Relaxed structures: Pm-3m Ti3AlN(111) on Pnma YAlO3(110)

3 cells of Ti3AlN(111) on 2 of YAlO3(110), with [11-2] along [001]; the film is strained by +4.1% and +2.7% in the plane and −2.9% along its normal. The learned potential PET-MAD placed the film on the substrate, for up to three pairs of terminations. DFT then relaxed up to 6 Å on each side of the interface, with the rest of the substrate held and the rest of the film rigid, and the same atoms of each slab alone.

The interface (Al51N15O108Ti45Y36), relaxed in r2SCAN+rVV10:
255
Lattice="-10.336 0 0 -5.168 -9.0734 0 0 0 44.8" pbc="T T F"
O -7.953 -0.339 6.819
O -2.785 -0.339 6.819
Y -12.773 -7.302 7.033
Y -7.605 -7.302 7.033
O -10.561 -7.339 7.208
O -5.393 -7.339 7.208
O -12.017 -5.191 7.442
O -6.849 -5.191 7.442
Al -10.479 -5.78 8.224
Al -5.311 -5.78 8.224
Al -7.768 -1.21 8.269
Al -2.6 -1.21 8.269
O -13.948 -6.681 8.834
O -8.78 -6.681 8.834
Y -10.226 -8.586 9.04
Y -5.058 -8.586 9.04
O -9.881 -4.265 9.032
O -4.713 -4.265 9.032
O -6.757 -2.377 9.115
O -1.589 -2.377 9.115
O -9.268 -1.531 9.17
O -4.1 -1.531 9.17
O -12.438 -8.83 9.289
O -7.27 -8.83 9.289
Y -12.864 -4.458 9.322
Y -7.696 -4.458 9.322
O -11.37 -6.46 9.672
O -6.202 -6.46 9.672
Al -10.342 -2.783 10.094
Al -5.174 -2.783 10.094
Al -12.901 -7.288 10.34
Al -7.733 -7.288 10.34
O -14.407 -8.196 10.991
O -9.238 -8.196 10.991
Y -7.804 -1.145 11.163
Y -2.636 -1.145 11.163
O -13.347 -5.733 11.261
O -8.179 -5.733 11.261
O -11.415 -3.909 11.283
O -6.247 -3.909 11.283
O -8.844 -3.136 11.316
O -3.676 -3.136 11.316
O -10.763 -1.319 11.388
O -5.595 -1.319 11.388
Y -10.38 -5.909 11.591
Y -5.212 -5.909 11.591
O -11.853 -7.948 11.749
O -6.685 -7.948 11.749
Al -10.338 -8.838 12.407
Al -5.17 -8.838 12.407
Al -7.752 -4.29 12.372
Al -2.584 -4.29 12.372
O -8.818 -0.661 13.107
O -3.65 -0.661 13.107
Y -10.275 -2.64 13.258
Y -5.107 -2.64 13.258
O -9.907 -7.274 13.392
O -4.739 -7.274 13.392
O -11.854 -5.465 13.479
O -6.686 -5.465 13.479
O -9.27 -4.675 13.484
O -4.102 -4.675 13.484
O -7.323 -2.867 13.572
O -2.155 -2.867 13.572
Y -12.859 -7.5 13.706
Y -7.691 -7.5 13.706
O -6.234 -0.406 13.856
O -1.066 -0.406 13.856
Al -10.336 -5.847 14.558
Al -5.168 -5.847 14.558
Al -7.752 -1.31 14.558
Al -2.584 -1.31 14.558
O -9.27 -2.213 15.26
O -4.102 -2.213 15.26
Y -7.813 -4.193 15.41
Y -2.645 -4.193 15.41
O -13.349 -8.826 15.544
O -8.181 -8.826 15.544
O -11.402 -7.018 15.632
O -6.234 -7.018 15.632
O -8.818 -6.228 15.637
O -3.65 -6.228 15.637
O -10.765 -4.42 15.725
O -5.597 -4.42 15.725
Y -10.397 -9.053 15.858
Y -5.229 -9.053 15.858
O -6.686 -1.959 16.009
O -1.518 -1.959 16.009
Al -12.92 -7.399 16.711
Al -7.752 -7.399 16.711
Al -10.336 -2.863 16.711
Al -5.168 -2.863 16.711
O -8.818 -3.766 17.413
O -3.65 -3.766 17.413
Y -10.275 -5.746 17.563
Y -5.107 -5.746 17.563
O -9.907 -1.306 17.697
O -4.739 -1.306 17.697
O -11.854 -8.571 17.784
O -6.686 -8.571 17.784
O -14.438 -7.78 17.789
O -9.27 -7.78 17.789
O -12.491 -5.972 17.877
O -7.323 -5.972 17.877
Y -7.691 -1.532 18.011
Y -2.523 -1.532 18.011
O -11.402 -3.512 18.161
O -6.234 -3.512 18.161
Al -10.336 -8.952 18.863
Al -5.168 -8.952 18.863
Al -7.752 -4.415 18.863
Al -2.584 -4.415 18.863
O -9.27 -5.319 19.565
O -4.102 -5.319 19.565
Y -12.981 -7.298 19.715
Y -7.813 -7.298 19.715
O -8.181 -2.858 19.849
O -3.013 -2.858 19.849
O -6.234 -1.05 19.937
O -1.066 -1.05 19.937
O -8.818 -0.26 19.942
O -3.65 -0.26 19.942
O -10.765 -7.525 20.029
O -5.597 -7.525 20.029
Y -10.397 -3.085 20.163
Y -5.229 -3.085 20.163
O -11.854 -5.065 20.314
O -6.686 -5.065 20.314
Al -10.342 -5.963 21.011
Al -5.179 -5.959 21.008
Al -7.745 -1.44 21.012
Al -2.586 -1.42 20.992
O -14.01 -6.866 21.72
O -8.859 -6.912 21.772
Y -10.288 -8.896 21.918
Y -5.085 -8.883 21.896
O -9.89 -4.422 22.028
O -4.761 -4.41 22.005
O -12.51 -9.069 22.128
O -6.672 -2.586 22.09
O -1.496 -2.553 22.07
O -9.237 -1.828 22.097
O -4.089 -1.799 22.084
O -2.143 -0.001 22.132
Y -12.886 -4.567 22.278
Y -7.664 -4.606 22.344
O -6.265 -6.583 22.449
O -11.433 -6.541 22.426
Al -12.883 -7.508 23.044
Al -7.714 -7.552 23.088
Al -10.286 -2.981 23.249
Al -5.174 -2.96 23.264
O -14.309 -8.357 23.928
O -9.058 -8.551 24.032
Y -2.514 -1.417 23.958
O -11.498 -4.061 24.124
O -3.593 -3.345 24.121
Y -7.826 -1.387 24.052
O -13.323 -5.954 24.218
O -6.26 -4.173 24.192
O -8.738 -3.462 24.23
O -10.645 -1.473 24.246
O -8.18 -6.037 24.285
O -5.627 -1.486 24.285
O -11.686 -8.11 24.379
Y -10.448 -5.988 24.411
O -6.528 -8.194 24.452
Y -5.262 -6.152 24.46
Al -5.219 -0.028 25.238
Al -2.62 -4.368 25.262
Al -10.259 -0.048 25.267
Al -7.63 -4.467 25.382
Y -7.901 -7.623 26.043
Y -13.015 -7.474 26.011
O -8.664 -0.654 26.088
O -10.111 -7.405 26.257
O -11.701 -5.306 26.328
O -4.895 -7.565 26.374
O -6.554 -5.692 26.355
O -4.043 -0.711 26.575
Ti -4.959 -2.437 27.727
Ti -10.381 -5.729 27.796
Ti -4.969 -5.736 27.767
Al -2.501 -1.105 27.782
Ti -2.541 -4.34 27.91
Al -7.995 -3.691 27.928
Ti -7.77 -1.04 27.856
Ti -10.392 -8.536 27.998
Ti -10.47 -2.391 28.01
Ti -5.447 -8.528 28.113
Ti -7.565 -6.289 28.315
Al -12.795 -7.067 28.623
N -4.316 -4.065 28.89
N -9.335 -6.954 29.044
N -9.475 -0.887 29.011
Ti -6.079 -3.966 29.975
Ti -8.351 -8.421 30.124
Al -11.191 -3.99 30.119
Ti -3.457 -2.469 30.103
Al -5.997 -1.005 30.106
Al -5.901 -6.958 30.263
Ti -8.698 -2.419 30.276
Ti -0.793 -1.035 30.336
Ti -13.754 -8.625 30.438
Ti -8.682 -5.376 30.357
Ti -3.464 -5.404 30.404
Ti -10.987 -7.126 30.452
N -7.669 -3.908 31.345
N -2.571 -0.938 31.318
N -12.84 -6.981 31.431
Ti -6.761 -5.41 32.506
Ti -9.409 -3.934 32.546
Al -4.288 -3.891 32.528
Ti -1.79 -2.486 32.52
Ti -6.846 -2.371 32.46
Ti -4.285 -0.824 32.458
Ti -12.023 -8.467 32.633
Ti -6.785 -8.537 32.565
Al -9.348 -6.982 32.578
Ti -4.226 -6.977 32.605
Ti -11.964 -5.482 32.586
Al -9.44 -0.955 32.589
N -5.969 -6.96 33.697
N -11.137 -3.935 33.697
N -5.969 -0.911 33.697
Ti -5.105 -8.464 34.849
Al -12.857 -6.957 34.837
Ti -7.686 -6.96 34.849
Ti -10.273 -5.44 34.849
Al -7.689 -3.932 34.837
Ti -2.518 -3.935 34.849
Ti -5.105 -2.415 34.849
Ti -7.686 -0.911 34.849
Al -2.521 -0.907 34.837
Ti -10.274 -8.476 34.85
Ti -5.106 -5.452 34.85
Ti -10.274 -2.428 34.85
N -9.41 -6.957 36.009
N -4.242 -3.933 36.009
N -9.41 -0.908 36.009
Ti -13.714 -8.489 37.192
Ti -8.547 -8.454 37.183
Ti -11.105 -6.961 37.2
Al -5.963 -6.957 37.157
Ti -8.546 -5.464 37.192
Ti -3.379 -5.429 37.183
Al -11.131 -3.933 37.157
Ti -5.937 -3.936 37.2
Ti -8.547 -2.405 37.183
Ti -3.378 -2.44 37.192
Al -5.963 -0.908 37.157
Ti -0.769 -0.912 37.2
N -12.863 -6.957 37.955
N -7.695 -3.932 37.955
N -2.527 -0.908 37.955
